Relaxed structures: Zr3Mo on amorphous SiO2

The learned potential PET-MAD made the oxide and the electrode by melting and quenching. DFT then relaxed the atoms toward forces of 0.1 eV/Å.

A periodic stack of oxide and electrode (Mo14O68Si34Zr43), relaxed in r2SCAN:
159
Lattice="10.5 0 0 0 10.5 0 0 0 27.0082" pbc="T T T"
O 2.317 6.959 0.334
O 5.42 4.912 0.363
Si 3.535 7.99 0.608
O 9.366 3.46 0.849
Si 5.176 3.416 0.938
Si 6.058 6.278 0.964
O 6.665 2.797 1.086
Si 0.289 4.228 1.062
O 1.556 3.246 1.326
O 4.799 7.237 1.274
O 7.939 9.187 1.328
O 3.163 9.16 1.629
Si 8.169 2.75 1.695
O 8.568 1.207 1.825
O 2.774 1.12 2.247
O 4.158 3.424 2.226
O 0.12 5.242 2.312
O 6.955 5.854 2.255
Si 2.669 2.718 2.382
Si 8.482 10.227 2.435
O 9.958 9.764 2.847
Si 3.016 10.156 2.87
O 8.051 3.525 3.114
Si 7.528 5.001 3.52
O 0.289 7.443 3.732
Si 10.393 5.89 3.773
O 1.84 9.595 3.798
O 7.546 10.274 3.752
O 2.109 3.058 3.85
O 4.29 10.203 3.876
Si 0.356 9.031 3.963
O 8.809 5.753 4.173
O 4.788 7 4.207
O 6.248 4.775 4.514
O 0.891 5.17 4.831
Si 4.918 5.546 4.97
Si 2.055 4.073 5.086
O 3.565 4.733 5.174
Si 7.164 10.037 5.295
O 6.744 8.45 5.432
O 10.388 9.385 5.45
Si 4.335 10.455 5.493
Si 5.278 7.802 5.562
O 5.881 0.409 5.764
O 3.314 0.975 6.09
O 4.26 8.903 6.168
O -0.001 1.462 6.317
O 5.213 6.365 6.433
O 8.272 10.48 6.355
O 1.796 3.341 6.493
Si 9.897 10.487 6.529
Si 0.402 2.756 7.403
Zr 3.183 1.906 7.937
O 10.216 9.924 8.008
Zr 4.464 4.966 8.241
Zr 4.598 8.394 8.888
Zr 6.229 0.73 8.966
Mo 6.513 3.712 9.038
Zr 9.21 3.961 9.243
Zr 0.66 0.829 9.425
Zr 9.045 9.066 9.614
Zr 7.046 6.471 9.665
Zr 1.8 7.522 9.828
Mo 3.615 0.031 9.903
Zr 1.965 4.216 9.981
Mo 4.609 2.917 10.339
Mo 6.383 9.037 10.759
Zr 8.592 1.282 11.002
Zr 4.444 5.854 11.096
Mo 2.502 1.611 11.349
Mo 0.601 9.322 11.399
Zr 7.355 4.158 11.613
Zr 9.505 6.603 11.664
Zr 3.736 8.771 12.005
Zr 10.442 3.565 12.066
Mo 1.778 6.3 12.115
Zr 5.583 1.014 12.188
Zr 6.608 6.937 12.815
Mo 0.442 0.962 12.862
Zr 8.293 9.548 12.938
Zr 2.839 3.559 13.065
Zr 1.093 8.339 13.802
Zr 5.781 3.914 13.902
Zr 8.334 1.946 14.003
Mo 8.644 4.74 14.313
Mo 0.751 5.425 14.291
Zr 3.699 6.439 14.32
Zr 2.963 0.609 14.407
Zr 5.453 8.886 14.789
Mo 5.781 1.182 14.895
Zr 8.863 7.243 14.984
Mo 10.477 10.409 15.159
Zr 0.536 2.845 15.261
Zr 3.521 3.287 15.992
Mo 2.787 8.755 16.055
Zr 7.816 10.018 16.084
Zr 6.245 5.771 16.172
Zr 6.893 2.859 16.721
Zr 1.899 5.928 16.803
Mo 1.84 0.84 16.98
Zr 9.338 4.961 17.072
Zr 0.051 8.581 17.102
Zr 4.69 0.386 17.218
Zr 4.635 7.625 17.604
Zr 9.762 1.056 17.775
Zr 7.905 7.678 18.097
Zr 4.365 4.27 18.339
Zr 1.362 3.165 18.431
Zr 2.359 9.535 18.925
Zr 6.756 5.03 18.999
O 8.772 5.758 19.185
Si 10.29 8.496 19.709
O 0.149 4.508 20.611
Si 9.643 5.805 20.559
O 1.187 2.195 20.687
O 10.485 7.139 20.733
O 2.712 10.403 20.726
O 9.955 9.59 20.953
Si 2.035 1.023 21.586
Si 0.276 3.234 21.59
O 8.541 5.606 21.741
O 9.341 2.618 21.878
O 3.086 1.974 22.391
O 6.812 2.312 22.448
Si 10.101 9.988 22.494
O 0.911 0.457 22.635
O 6.584 7.128 22.671
O 3.773 7.17 22.751
O 8.742 0.295 22.902
Si 8.336 1.831 22.864
O 1.058 3.539 22.974
O 3.481 4.539 23.086
Si 7.744 6.055 23.067
Si 2.609 3.2 23.337
Si 5.228 7.476 23.479
O 10.197 8.794 23.573
O 6.986 4.77 23.658
Si 6.767 3.201 23.85
Si 3.493 5.96 23.855
O 5.375 8.963 24.059
O 8.751 6.679 24.159
O 8.186 2.515 24.363
O 4.898 6.329 24.642
O 5.457 2.933 24.707
O 2.221 6.01 24.83
Si 9.565 7.936 24.781
O 2.832 2.713 24.86
O 4.353 0.56 25.179
Si 4.242 2.137 25.407
Si 4.951 9.607 25.48
O 0.257 7.441 25.737
O 8.584 8.817 25.724
Si 1.369 6.368 26.165
O 3.842 8.668 26.178
O 6.236 9.674 26.456
O 0.627 5.053 26.726
Si 7.462 8.698 26.876
O 4.331 2.47 26.964
O 7.015 7.129 26.972

A periodic stack of oxide and electrode (Mo14O68Si34Zr43), relaxed in r2SCAN:
159
Lattice="10.5 0 0 0 10.5 0 0 0 27.5088" pbc="T T T"
O 4.941 1.896 0.133
O 2.809 0.802 1.244
Si 9.225 7.869 1.19
Si 6.421 9.457 1.212
O 7.829 8.682 1.312
Si 5.572 1.91 1.616
O 6.413 0.52 1.757
O 9.337 6.336 1.751
O 6.181 3.412 1.99
O 5.406 8.552 2.061
O 10.269 8.615 2.156
O 0.63 0.468 2.413
O 3.84 4.946 2.629
Si 2.084 1.124 2.681
O 4.33 2.206 2.705
O 1.379 6.007 2.678
Si 4.873 3.752 2.98
Si 10.29 5.797 2.974
O 1.651 2.612 3.225
O 10.07 4.217 3.233
Si 10.3 9.844 3.178
O 3.416 7.535 3.262
Si 2.832 6.022 3.392
Si 4.92 8.063 3.492
O 8.804 10.45 3.465
O 2.724 0.316 3.934
Si 0.422 3.177 4.155
O 5.704 6.818 4.209
O 9.89 6.576 4.333
O 5.329 3.93 4.503
O 5.23 9.316 4.494
O 9.827 2.073 4.647
O 0.404 9.478 4.638
Si 8.696 0.933 4.743
O 7.184 1.509 4.865
O 2.784 5.702 4.97
O 4.46 1.498 5.34
Si 3.046 0.659 5.486
O 1.059 3.889 5.46
O 7.76 7.199 5.713
Si 9.29 6.691 5.82
Si 6.224 6.804 5.752
Si 5.951 1.465 5.893
O 8.981 0 6.078
Si 5.093 4.09 6.082
Si 5.029 9.351 6.11
Si 0.001 9.597 6.247
Si 2.149 4.854 6.278
O 3.503 9.798 6.316
O 1.956 1.386 6.371
O 5.927 5.405 6.491
O 10.045 7.972 6.532
O 3.592 3.965 6.638
O 6.036 0.045 6.747
O 9.38 5.398 6.733
O 5.427 7.905 6.658
O 6.01 2.862 6.767
Zr 8.246 0.104 8.28
Zr 1.079 0.932 8.251
Zr 10.237 4.57 8.391
Zr 6.873 3.44 8.82
Zr 10.3 8.175 8.751
Zr 2.449 6.229 8.923
Zr 3.514 3.333 9.523
Zr 5.085 0.333 9.655
Zr 7.423 8.087 9.758
Mo 8.828 2.272 9.956
Zr 5.511 5.6 10.284
Mo 10.003 0.154 10.378
Zr 1.994 8.999 10.591
Mo 2.662 1.194 10.718
Mo 0.552 6.275 10.653
Mo 4.764 8.343 10.736
Zr 0.701 3.303 11.004
Zr 8.461 5.13 11.058
Zr 5.877 2.674 11.589
Zr 7.37 10.462 11.578
Zr 3.312 6.002 11.954
Zr 9.572 8.406 12.074
Zr 6.525 7.6 12.617
Zr 4.367 10.249 12.657
Zr 0.769 0.576 12.823
Zr 3.166 2.892 12.925
Zr 8.696 2.524 13.158
Zr 0.286 5.4 13.368
Zr 6.346 4.86 13.644
Zr 1.659 8.082 13.578
Mo 4.361 7.995 14.455
Zr 6.991 9.973 14.568
Zr 3.407 5.331 14.847
Zr 5.558 2.224 14.873
Zr 9.106 7.525 14.916
Zr 0.718 2.929 15.028
Mo 8.648 4.578 15.325
Zr 3.002 0.582 15.46
Mo 6.331 7.004 15.75
Zr 10.234 10.287 15.786
Mo 2.084 8.34 16.138
Mo 0.954 5.947 16.228
Zr 8.273 2.055 16.355
Mo 5.039 9.466 16.584
Zr 3.054 3.409 17.024
Zr 6.082 4.473 16.982
Mo 4.036 6.667 17.03
Mo 8.287 6.276 17.207
Mo 1.21 1.463 17.335
Zr 7.679 9.555 17.596
Zr 5.114 1.3 17.749
Zr 10.192 4.056 17.758
Zr 10.393 8.065 17.923
Zr 2.802 9.406 18.336
Zr 6.007 7.416 18.6
Zr 2.074 6.186 18.685
Zr 9.782 0.79 18.851
O 8.015 10.07 19.835
Si 0.372 9.088 20.405
O 6.897 7.858 20.819
O 0.141 0.357 20.913
O 1.903 9.078 21.146
Si 8.054 9.094 21.114
O 9.575 8.545 21.366
O 2.709 6.567 21.471
O 5.231 5.891 21.584
O 4.465 8.43 21.738
Si 5.746 7.413 21.902
Si 2.869 8.136 21.984
O 0.865 2.645 22.061
O 3.129 4.082 22.107
Si 3.766 5.553 22.237
Si 0.427 1.092 22.317
O 7.508 9.662 22.565
Si 1.785 3.652 22.937
O 1.482 0.339 23.353
O 9.702 0.915 23.43
O 0.993 5.002 23.425
O 6.347 7.525 23.39
O 2.55 8.178 23.571
O 3.923 6.012 23.797
Si 6.989 8.93 23.925
O 2.248 2.906 24.29
Si 0.3 0.297 24.517
Si 3.188 7.176 24.689
O 5.817 9.783 24.668
Si 0.753 5.548 24.958
O 10.029 6.617 24.959
O 8.14 8.523 24.983
O 0.071 9.325 25.127
O 2.032 6.4 25.509
Si 9.594 8.084 25.54
O 0.52 1.421 25.672
Si 1.439 2.771 25.692
O 4.131 8.032 25.679
O 0.612 4.181 25.867
Si 4.858 9.472 25.956
O 3.7 0.088 26.273
O 2.544 2.518 26.827
O 9.623 7.935 27.141
O 5.866 9.405 27.21
Si 3.459 1.296 27.355
